Relaxed structures: Pnnm InS(100) on Pnma YScO3(100)

2 cells of InS(100) on 2 of YScO3(100), with [001] along [010]; the film is strained by +1.2% and −0.3% in the plane and −1.5% along its normal. The learned potential PET-MAD placed the film on the substrate, for up to three pairs of terminations. DFT then relaxed up to 6 Å on each side of the interface, with the rest of the substrate held and the rest of the film rigid, and the same atoms of each slab alone.

The interface (40 In, 84 O, 40 S, 28 Sc and 28 Y atoms), relaxed in r2SCAN+rVV10:
220
Lattice="0 7.8883 0 -10.8338 0 0 0 0 57.6" pbc="T T F"
O -7.402 0.138 6.845
O -1.985 0.138 6.845
O -7.402 3.809 6.843
O -1.985 3.809 6.843
O -10.26 1.974 7.291
O -4.843 1.974 7.291
Y -8.038 5.918 7.517
Y -2.621 5.918 7.517
Sc -5.586 0.116 7.701
Sc -0.169 0.116 7.701
Sc -5.587 3.831 7.7
Sc -0.17 3.831 7.7
Y -8.18 1.975 7.855
Y -2.763 1.975 7.855
O -5.923 5.918 7.854
O -0.506 5.918 7.854
O -9.261 4.487 8.8
O -3.844 4.487 8.8
O -9.26 7.346 8.8
O -3.843 7.346 8.8
O -6.433 0.506 9.449
O -1.016 0.506 9.449
O -6.435 3.435 9.447
O -1.018 3.435 9.447
O -8.845 1.973 10.122
O -3.428 1.973 10.122
Y -10.686 5.917 10.115
Y -5.269 5.917 10.115
Sc -8.161 0.02 10.485
Sc -2.744 0.02 10.485
Sc -8.161 3.925 10.485
Sc -2.744 3.925 10.485
O -7.448 5.917 10.732
O -2.031 5.917 10.732
Y -5.531 1.973 10.875
Y -0.114 1.973 10.875
O -9.79 4.484 11.63
O -4.373 4.484 11.63
O -9.788 7.349 11.63
O -4.371 7.349 11.63
O -7.1 0.532 12.241
O -1.683 0.532 12.241
O -7.1 3.413 12.241
O -1.683 3.413 12.241
O -10.132 1.972 13.017
O -4.715 1.972 13.017
Y -8.228 5.916 12.979
Y -2.811 5.916 12.979
Sc -5.417 0 13.343
Sc 0 0 13.343
Sc -5.417 3.944 13.343
Sc 0 3.944 13.343
Y -8.023 1.972 13.707
Y -2.606 1.972 13.707
O -6.119 5.916 13.669
O -0.702 5.916 13.669
O -9.151 4.476 14.444
O -3.734 4.476 14.444
O -9.151 7.357 14.444
O -3.734 7.357 14.444
O -6.442 0.532 15.099
O -1.025 0.532 15.099
O -6.442 3.413 15.099
O -1.025 3.413 15.099
Y -10.731 5.916 15.836
Y -5.314 5.916 15.836
O -8.827 1.972 15.874
O -3.41 1.972 15.874
Sc -8.125 0 16.2
Sc -2.708 0 16.2
Sc -8.125 3.944 16.2
Sc -2.708 3.944 16.2
O -7.423 5.916 16.526
O -2.006 5.916 16.526
Y -5.519 1.972 16.564
Y -0.103 1.972 16.564
O -9.809 4.476 17.302
O -4.392 4.476 17.302
O -9.809 7.357 17.302
O -4.392 7.357 17.302
O -7.1 0.532 17.956
O -1.683 0.532 17.956
O -7.1 3.413 17.956
O -1.683 3.413 17.956
O -10.132 1.972 18.732
O -4.715 1.972 18.732
Y -8.228 5.916 18.694
Y -2.811 5.916 18.694
Sc -5.417 0 19.058
Sc 0 0 19.058
Sc -5.417 3.944 19.058
Sc 0 3.944 19.058
Y -8.023 1.972 19.422
Y -2.606 1.972 19.422
O -6.119 5.916 19.384
O -0.702 5.916 19.384
O -9.151 4.476 20.159
O -3.734 4.476 20.159
O -9.151 7.357 20.159
O -3.734 7.357 20.159
O -6.463 0.491 20.809
O -1.016 0.546 20.812
O -6.48 3.389 20.779
O -1.067 3.387 20.77
Y -10.713 5.923 21.502
Y -5.337 5.929 21.536
O -8.822 1.945 21.645
O -3.391 1.976 21.604
Sc -2.679 0.017 21.91
Sc -2.708 3.945 21.884
Sc -8.127 7.88 21.939
Sc -8.115 3.937 21.958
Y -5.534 1.934 22.248
O -1.994 5.928 22.187
Y -0.12 2.034 22.308
O -7.462 5.896 22.333
O -9.983 4.282 22.805
O -4.415 4.44 22.924
O -4.405 7.401 22.932
O -9.839 7.386 22.996
O -6.977 3.24 23.577
O -7.044 0.495 23.716
O -1.688 0.581 23.718
O -1.725 3.497 23.729
Y -2.65 5.864 24.35
O -4.698 1.943 24.471
O -10.376 2.045 24.61
Sc -5.359 3.95 24.642
Y -8.047 6.156 24.619
Sc -10.661 4.128 24.674
Sc -10.736 7.82 24.734
Sc -5.261 7.839 24.703
O -5.902 5.883 24.976
O -0.61 5.951 25.041
Y -8.209 2.032 25.093
Y -2.694 2.059 25.095
O -8.85 4.269 25.38
O -8.982 7.849 25.62
O -3.574 4.293 25.671
O -3.547 7.385 25.695
In -4.563 5.813 26.951
S -6.351 3.715 27.176
S -6.298 7.649 27.321
S -2.967 1.82 28.311
In -5.511 1.805 28.505
S -2.589 5.748 28.466
S -9.607 3.765 28.903
S -9.575 7.7 28.96
In -7.657 5.73 29.424
In -8.154 1.806 29.558
In -2.568 3.757 29.988
In -2.557 7.75 29.975
S -4.953 3.739 30.794
S -4.945 7.766 30.802
In -0.034 3.788 31.005
In -0.033 7.702 31.031
In -5.266 5.753 32.321
In -5.217 1.808 32.431
S -10.173 1.81 32.496
S -10.212 5.737 32.544
S -2.758 1.811 33.008
S -2.8 5.753 32.982
In -7.843 1.81 33.405
In -7.843 5.754 33.405
In -2.425 3.78 34.553
In -2.425 7.724 34.553
S -8.205 3.776 35.016
S -8.205 7.72 35.016
S -4.89 3.792 35.154
S -4.89 7.736 35.154
In -10.667 3.789 35.615
In -10.667 7.733 35.615
In -5.251 1.815 36.764
In -5.251 5.759 36.764
S -10.308 1.819 37.223
S -10.308 5.764 37.223
S -2.785 1.805 37.362
S -2.785 5.75 37.362
In -7.843 1.81 37.826
In -7.843 5.754 37.826
In -2.425 3.78 38.974
In -2.425 7.724 38.974
S -8.205 3.776 39.437
S -8.205 7.72 39.437
S -4.89 3.792 39.575
S -4.89 7.736 39.575
In -10.667 3.789 40.035
In -10.667 7.733 40.035
In -5.251 1.815 41.184
In -5.251 5.759 41.184
S -10.308 1.819 41.644
S -10.308 5.764 41.644
S -2.785 1.805 41.783
S -2.785 5.75 41.783
In -7.843 1.81 42.247
In -7.843 5.754 42.247
In -2.425 3.78 43.395
In -2.425 7.724 43.395
S -8.205 3.776 43.857
S -8.205 7.72 43.857
S -4.89 3.792 43.995
S -4.89 7.736 43.995
In -10.651 3.78 44.402
In -10.651 7.724 44.402
In -5.388 1.82 45.565
In -5.388 5.764 45.565
S -10.368 1.808 46.019
S -10.368 5.753 46.019
S -3.077 1.82 46.617
S -3.077 5.764 46.617
In -7.917 1.813 46.82
In -7.917 5.757 46.82
In -1.768 3.793 47.644
In -1.768 7.737 47.644
S -8.098 3.786 48.38
S -8.098 7.73 48.38
In -10.384 3.789 49.506
In -10.384 7.733 49.506
S -10.702 1.817 50.847
S -10.702 5.761 50.847

The strained slab of Pnnm InS(100) alone (40 In and 40 S atoms), relaxed in r2SCAN+rVV10:
80
Lattice="0 7.8883 0 -10.8338 0 0 0 0 38.4" pbc="T T F"
S -5.201 3.785 6.706
S -5.202 7.729 6.705
In -4.953 1.813 8.055
In -4.954 5.757 8.055
S -2.664 1.813 9.209
S -2.664 5.757 9.209
In -7.153 1.812 9.929
In -7.154 5.756 9.929
In -2.474 3.785 10.747
In -2.473 7.729 10.746
S -8.468 3.784 10.936
S -8.463 7.728 10.944
S -4.901 3.785 11.594
S -4.9 7.729 11.594
In -10.772 3.784 11.995
In -10.77 7.728 11.995
In -5.219 1.812 13.198
In -5.219 5.757 13.198
S -10.27 1.811 13.57
S -10.269 5.755 13.571
S -2.77 1.813 13.792
S -2.77 5.757 13.792
In -7.832 1.812 14.23
In -7.832 5.756 14.23
In -2.414 3.783 15.378
In -2.414 7.727 15.378
S -8.194 3.779 15.84
S -8.194 7.723 15.84
S -4.879 3.794 15.978
S -4.879 7.738 15.978
In -10.656 3.791 16.439
In -10.656 7.735 16.439
In -5.239 1.817 17.588
In -5.239 5.761 17.588
S -10.297 1.822 18.048
S -10.297 5.766 18.048
S -2.774 1.808 18.186
S -2.774 5.752 18.186
In -7.832 1.812 18.651
In -7.832 5.756 18.651
In -2.414 3.783 19.798
In -2.414 7.727 19.798
S -8.194 3.779 20.261
S -8.194 7.723 20.261
S -4.879 3.794 20.399
S -4.879 7.738 20.399
In -10.656 3.791 20.86
In -10.656 7.735 20.86
In -5.239 1.817 22.009
In -5.239 5.761 22.009
S -10.297 1.822 22.468
S -10.297 5.766 22.468
S -2.774 1.808 22.607
S -2.774 5.752 22.607
In -7.832 1.812 23.071
In -7.832 5.756 23.071
In -2.414 3.783 24.219
In -2.414 7.727 24.219
S -8.194 3.779 24.682
S -8.194 7.723 24.682
S -4.879 3.794 24.82
S -4.879 7.738 24.82
In -10.64 3.782 25.226
In -10.64 7.726 25.226
In -5.377 1.823 26.389
In -5.377 5.767 26.389
S -10.357 1.811 26.844
S -10.357 5.755 26.844
S -3.066 1.822 27.441
S -3.066 5.766 27.441
In -7.906 1.816 27.644
In -7.906 5.76 27.644
In -1.757 3.795 28.468
In -1.757 7.74 28.468
S -8.087 3.788 29.204
S -8.087 7.732 29.204
In -10.373 3.791 30.33
In -10.373 7.735 30.33
S -10.691 1.819 31.671
S -10.691 5.763 31.671
